Relaxed surfaces of Cd2Ag2P3S9 (C2)

Miller indices refer to the conventional cell with roughly a = 19.0 Å, b = 11.0 Å, c = 7.3 Å, beta = 106.8°. A slab's termination, or an adsorbate's site, needn't be the most stable one. Unless it was free, the lattice is the bulk crystal's, which may come from another functional.

A (001) slab (8 Ag, 8 Cd, 12 P and 36 S atoms), relaxed in r2SCAN:
64
Lattice="11.0662 0 0 -5.5331 9.5776 0 0 0 24.8853" pbc="T T F"
S -1.514 3.14 7.212
S 1.801 3.47 7.24
S -3.822 6.657 7.249
S 5.36 2.892 7.258
S -1.551 9.438 7.283
S 5.305 9.362 7.277
S 7.302 0.073 7.39
S -0.045 6.236 7.369
S 3.831 6.378 7.368
Ag 1.854 1.042 7.653
Ag 7.39 4.231 7.714
P 5.562 0.978 7.917
P 0.039 4.272 7.877
P 5.48 7.432 7.904
Cd 9.251 1.097 8.996
Cd 3.707 4.148 8.995
Cd -1.914 7.411 9.014
Cd 1.85 7.399 9.038
P 0.019 4.266 10.137
P 5.564 0.97 10.179
P 5.46 7.395 10.165
Ag 1.847 1.014 10.633
Ag 7.37 4.208 10.679
S 1.768 5.144 10.676
S 3.818 8.469 10.679
S -0.072 8.582 10.678
S 7.342 1.748 10.821
S 4.031 2.137 10.831
S -0.223 2.348 10.778
S -1.551 5.403 10.768
S 5.253 5.457 10.757
S -3.828 8.135 10.851
S 7.238 4.47 14.034
S 5.31 0.68 14.107
S 9.564 0.891 14.054
S 1.809 1.28 14.064
S 5.253 7.149 14.128
S -1.551 7.202 14.118
S -0.072 4.023 14.207
S 3.818 4.137 14.206
S 1.768 7.461 14.21
Ag -3.696 8.397 14.206
Ag 7.38 2.013 14.252
P 0.031 2.058 14.706
P 5.46 5.211 14.72
P 0.019 8.34 14.749
Cd 1.85 5.207 15.848
Cd 3.718 1.931 15.889
Cd -1.914 5.195 15.872
Cd 3.707 8.457 15.891
P 0.029 2.049 16.968
P 5.48 5.173 16.981
P 0.039 8.333 17.008
Ag 7.387 1.986 17.232
Ag -3.676 8.374 17.171
S 1.769 2.954 17.495
S 3.831 6.227 17.518
S -0.045 6.369 17.516
S 10.893 0.136 17.627
S -1.551 3.167 17.602
S 5.305 3.244 17.608
S 7.245 5.948 17.636
S 1.801 9.135 17.645
S -1.514 9.465 17.673
